Relaxed point defects in BPH (P-3m1)

Each is one defect in a periodic cell, named by the atoms that it adds and removes. Nearby atoms may have rearranged, and its site needn't be the most stable one. Unless it was free, the lattice is the bulk crystal's, which may come from another functional.

Si in place of one P atom (B64H64P63Si, charge -1), relaxed in r2SCAN+rVV10:
192
Lattice="12.8013 0 0 6.4007 11.0863 0 0 0 15.1346" pbc="T T T"
B 3.193 0.002 0.892
B 9.605 0.002 0.892
B 1.625 2.785 0.898
B 4.806 2.765 0.887
B 7.994 2.765 0.888
B 11.175 2.783 0.899
B 6.4 5.542 0.886
B 9.602 5.549 0.887
B 12.801 5.534 0.891
B 16 5.55 0.887
B 8.007 8.312 0.887
B 11.2 8.313 0.887
B 14.399 8.313 0.887
B 17.594 8.311 0.887
B 6.398 11.056 0.897
B 12.799 11.084 0.888
P 6.4 1.848 1.5
P 3.203 1.86 1.5
P 9.597 1.86 1.5
P 4.8 4.618 1.495
P 8.002 4.618 1.495
P 11.189 4.612 1.5
P 14.415 4.613 1.499
P 6.401 7.391 1.495
P 9.599 7.388 1.498
P 12.8 7.384 1.501
P 16.003 7.389 1.499
P 7.988 10.154 1.5
P 11.196 10.163 1.502
P 14.404 10.163 1.501
P 17.612 10.152 1.499
Si 12.802 1.847 1.603
H 3.227 1.848 2.921
H 6.4 1.846 2.921
H 9.572 1.849 2.922
H 4.804 4.62 2.917
H 7.997 4.62 2.918
H 11.186 4.641 2.921
H 14.417 4.639 2.921
H 6.4 7.386 2.917
H 9.599 7.389 2.92
H 12.8 7.392 2.923
H 16.001 7.389 2.921
H 8.008 10.137 2.921
H 17.591 10.136 2.921
H 11.203 10.159 2.923
H 14.397 10.158 2.923
H 12.804 1.842 3.121
H 1.604 0.919 4.64
H 4.802 0.921 4.644
H 7.999 0.921 4.644
H 11.193 0.921 4.641
H 3.201 3.696 4.641
H 6.4 3.694 4.641
H 9.6 3.695 4.641
H 12.802 3.703 4.641
H 4.799 6.467 4.641
H 8.002 6.467 4.641
H 11.202 6.468 4.644
H 14.4 6.469 4.644
H 6.4 9.237 4.641
H 9.603 9.238 4.644
H 12.801 9.238 4.645
H 15.999 9.238 4.644
P 1.601 0.922 6.057
P 4.8 0.923 6.064
P 8 0.923 6.064
P 11.198 0.922 6.058
P 3.2 3.695 6.061
P 6.4 3.695 6.061
P 9.6 3.695 6.06
P 12.801 3.698 6.058
P 4.8 6.466 6.061
P 8.001 6.467 6.06
P 11.201 6.467 6.064
P 14.401 6.467 6.064
P 6.4 9.238 6.06
P 9.601 9.238 6.064
P 12.801 9.238 6.065
P 16 9.238 6.064
B 0 -0.001 6.675
B 3.201 -0.001 6.681
B 6.401 -0.001 6.681
B 9.601 -0.001 6.682
B 1.6 2.771 6.676
B 4.801 2.771 6.678
B 8.001 2.771 6.678
B 11.201 2.771 6.676
B 3.201 5.543 6.678
B 6.401 5.543 6.676
B 9.601 5.543 6.678
B 12.802 5.543 6.682
B 4.801 8.314 6.678
B 8.001 8.314 6.678
B 11.201 8.314 6.681
B 14.402 8.314 6.681
B -0.001 -0.001 8.453
B 3.201 -0.001 8.457
B 6.399 -0.001 8.458
B 1.6 2.772 8.453
B 4.8 2.772 8.455
B 7.999 2.772 8.455
B 11.199 2.772 8.453
B 3.2 5.543 8.455
B 6.4 5.543 8.452
B 9.599 5.543 8.455
B 12.8 5.544 8.458
B 4.799 8.313 8.455
B 8 8.313 8.455
B 11.2 8.314 8.458
B 14.4 8.314 8.458
B 15.999 11.085 8.457
P 3.201 1.847 9.07
P 6.4 1.847 9.073
P 9.6 1.848 9.07
P 12.801 1.847 9.066
P 4.801 4.62 9.071
P 8 4.619 9.071
P 11.2 4.619 9.07
P 14.402 4.619 9.07
P 6.4 7.389 9.071
P 9.601 7.39 9.073
P 12.801 7.391 9.076
P 16.002 7.39 9.073
P 8 10.161 9.07
P 11.202 10.161 9.075
P 14.4 10.161 9.076
P 17.601 10.161 9.07
H 3.2 1.849 10.49
H 6.4 1.848 10.493
H 9.6 1.849 10.491
H 12.8 1.847 10.487
H 4.803 4.62 10.49
H 7.997 4.62 10.49
H 11.199 4.618 10.491
H 14.402 4.617 10.491
H 6.4 7.387 10.49
H 9.599 7.39 10.493
H 12.8 7.392 10.496
H 16.002 7.39 10.493
H 7.998 10.161 10.49
H 11.201 10.161 10.495
H 14.399 10.161 10.496
H 17.602 10.161 10.49
H 1.599 0.924 12.22
H 4.8 0.92 12.211
H 8.001 0.92 12.211
H 11.201 0.924 12.221
H 3.22 3.705 12.2
H 6.401 3.696 12.203
H 9.583 3.705 12.201
H 12.801 3.692 12.221
H 4.803 6.465 12.203
H 7.999 6.465 12.203
H 11.203 6.466 12.21
H 14.4 6.467 12.21
H 6.4 9.215 12.2
H 9.603 9.239 12.211
H 12.801 9.238 12.213
H 16 9.239 12.21
P 1.593 0.927 13.644
P 4.797 0.924 13.633
P 8.003 0.924 13.633
P 11.207 0.926 13.644
P 3.198 3.693 13.624
P 6.401 3.693 13.625
P 9.604 3.692 13.625
P 12.801 3.686 13.645
P 4.8 6.466 13.625
P 8.001 6.466 13.625
P 11.201 6.462 13.633
P 14.401 6.462 13.633
P 6.4 9.24 13.624
P 9.597 9.239 13.634
P 12.8 9.237 13.635
P 16.004 9.239 13.633
B 3.197 0.001 14.249
B 6.401 0 14.243
B 9.605 0.001 14.249
B 4.802 2.773 14.242
B 8.002 2.773 14.243
B 3.204 5.541 14.242
B 6.402 5.542 14.241
B 9.599 5.54 14.242
B 12.802 5.537 14.248
B 4.804 8.312 14.242
B 7.998 8.312 14.242
B 11.2 8.312 14.243
B 14.403 8.312 14.243
B 1.606 2.773 14.257
B 11.197 2.773 14.258
B 6.401 11.079 14.256

Si in place of one P atom (B64H64P63Si, atomic moments summing to 0.7 μB), loosely relaxed in r2SCAN+rVV10:
192
Lattice="12.8013 0 0 6.4007 11.0863 0 0 0 15.1346" pbc="T T T"
B 6.404 0.001 0.887
B 9.611 0.007 0.891
B 1.652 2.808 0.867
B 4.808 2.778 0.877
B 8 2.781 0.88
B 11.18 2.811 0.882
B 6.401 5.548 0.881
B 12.795 5.548 0.885
B 9.597 5.561 0.881
B 16.006 5.554 0.881
B 4.802 8.314 0.883
B 8.01 8.31 0.882
B 11.201 8.317 0.884
B 14.401 8.319 0.887
B 6.421 11.052 0.878
B 9.601 11.082 0.889
P 3.194 1.843 1.508
P 6.401 1.844 1.505
P 9.602 1.856 1.508
P 4.797 4.62 1.5
P 8 4.624 1.5
P 11.183 4.629 1.504
P 14.395 4.621 1.507
P 6.402 7.393 1.499
P 9.601 7.394 1.505
P 12.799 7.393 1.507
P 15.999 7.396 1.505
P 7.996 10.146 1.503
P 11.202 10.161 1.507
P 14.407 10.166 1.507
P 17.611 10.159 1.504
Si 12.777 1.832 1.616
H 6.398 1.849 2.924
H 3.211 1.853 2.927
H 9.583 1.855 2.927
H 4.798 4.62 2.921
H 7.994 4.622 2.92
H 11.183 4.639 2.924
H 14.404 4.627 2.927
H 6.398 7.389 2.92
H 9.597 7.393 2.925
H 12.8 7.394 2.927
H 16 7.393 2.925
H 7.996 10.139 2.922
H 11.204 10.161 2.927
H 14.402 10.164 2.927
H 17.606 10.152 2.924
H 12.805 1.835 3.123
H 1.602 0.921 4.642
H 4.8 0.924 4.643
H 8.001 0.923 4.644
H 11.196 0.921 4.643
H 3.201 3.697 4.64
H 6.401 3.695 4.641
H 9.6 3.696 4.643
H 12.801 3.701 4.641
H 4.8 6.468 4.641
H 8.001 6.468 4.643
H 11.201 6.469 4.646
H 14.401 6.468 4.643
H 6.4 9.238 4.643
H 9.602 9.24 4.646
H 12.802 9.239 4.645
H 16.001 9.24 4.644
P 1.602 0.924 6.06
P 4.8 0.925 6.064
P 8.001 0.924 6.065
P 11.2 0.924 6.061
P 3.199 3.695 6.061
P 6.4 3.695 6.062
P 9.602 3.694 6.063
P 12.802 3.697 6.059
P 4.799 6.468 6.063
P 8 6.467 6.064
P 11.202 6.467 6.067
P 14.402 6.467 6.064
P 6.4 9.241 6.064
P 9.601 9.24 6.067
P 12.802 9.24 6.066
P 16.001 9.24 6.065
B 0.001 0.002 6.679
B 3.201 0.002 6.682
B 6.401 0.002 6.679
B 9.602 0.001 6.682
B 1.601 2.772 6.678
B 4.8 2.773 6.678
B 8.001 2.772 6.678
B 11.204 2.772 6.678
B 3.202 5.542 6.678
B 6.4 5.543 6.677
B 9.601 5.542 6.679
B 12.803 5.542 6.681
B 4.801 8.315 6.679
B 8 8.315 6.679
B 11.202 8.315 6.68
B 14.403 8.314 6.679
B 3.201 0.001 8.458
B 6.4 0.002 8.457
B 9.599 0.001 8.458
B 12.8 0.001 8.456
B 1.6 2.773 8.455
B 4.8 2.773 8.456
B 7.999 2.772 8.456
B 11.2 2.773 8.455
B 3.2 5.544 8.456
B 6.399 5.543 8.454
B 9.599 5.544 8.456
B 12.801 5.545 8.458
B 8 8.316 8.457
B 11.201 8.316 8.458
B 14.401 8.316 8.457
B 17.6 8.315 8.457
P 3.201 1.85 9.072
P 6.4 1.849 9.073
P 9.601 1.849 9.071
P 12.802 1.849 9.069
P 4.8 4.62 9.072
P 8 4.62 9.07
P 11.202 4.62 9.07
P 14.403 4.62 9.071
P 6.4 7.391 9.07
P 9.601 7.392 9.071
P 12.802 7.392 9.073
P 16.002 7.391 9.073
P 8.001 10.164 9.071
P 11.202 10.164 9.074
P 14.401 10.163 9.074
P 17.602 10.164 9.071
H 6.401 1.848 10.494
H 12.802 1.849 10.49
H 3.202 1.85 10.493
H 9.601 1.85 10.492
H 4.803 4.621 10.492
H 7.998 4.622 10.491
H 11.201 4.621 10.491
H 14.403 4.621 10.492
H 6.4 7.388 10.491
H 9.601 7.392 10.492
H 12.802 7.393 10.494
H 16.002 7.392 10.494
H 8.001 10.163 10.492
H 11.203 10.163 10.495
H 14.4 10.162 10.495
H 17.603 10.163 10.493
H 1.608 0.928 12.214
H 4.803 0.924 12.21
H 8.005 0.924 12.21
H 11.206 0.929 12.216
H 3.215 3.706 12.201
H 6.401 3.698 12.203
H 9.588 3.711 12.198
H 12.807 3.699 12.213
H 4.8 6.469 12.205
H 7.998 6.467 12.202
H 11.204 6.47 12.208
H 14.403 6.471 12.21
H 6.405 9.22 12.198
H 9.606 9.242 12.208
H 12.804 9.241 12.21
H 16.002 9.245 12.21
P 1.598 0.924 13.635
P 4.801 0.922 13.63
P 8.006 0.924 13.63
P 11.207 0.929 13.636
P 3.201 3.698 13.623
P 6.403 3.697 13.623
P 9.601 3.7 13.619
P 12.799 3.697 13.633
P 4.801 6.471 13.625
P 8 6.47 13.623
P 11.201 6.469 13.628
P 14.4 6.47 13.63
P 6.402 9.239 13.619
P 9.601 9.24 13.629
P 12.803 9.24 13.631
P 16.004 9.244 13.631
B 3.2 0.002 14.25
B 6.405 0.002 14.246
B 4.8 2.771 14.243
B 8.004 2.772 14.243
B 3.2 5.543 14.246
B 6.399 5.542 14.242
B 9.599 5.544 14.241
B 12.802 5.543 14.247
B 4.802 8.316 14.245
B 8 8.315 14.242
B 11.203 8.316 14.243
B 14.405 8.317 14.246
B 9.609 0.004 14.25
B 11.198 2.777 14.251
B 14.4 2.772 14.253
B 6.402 11.082 14.251
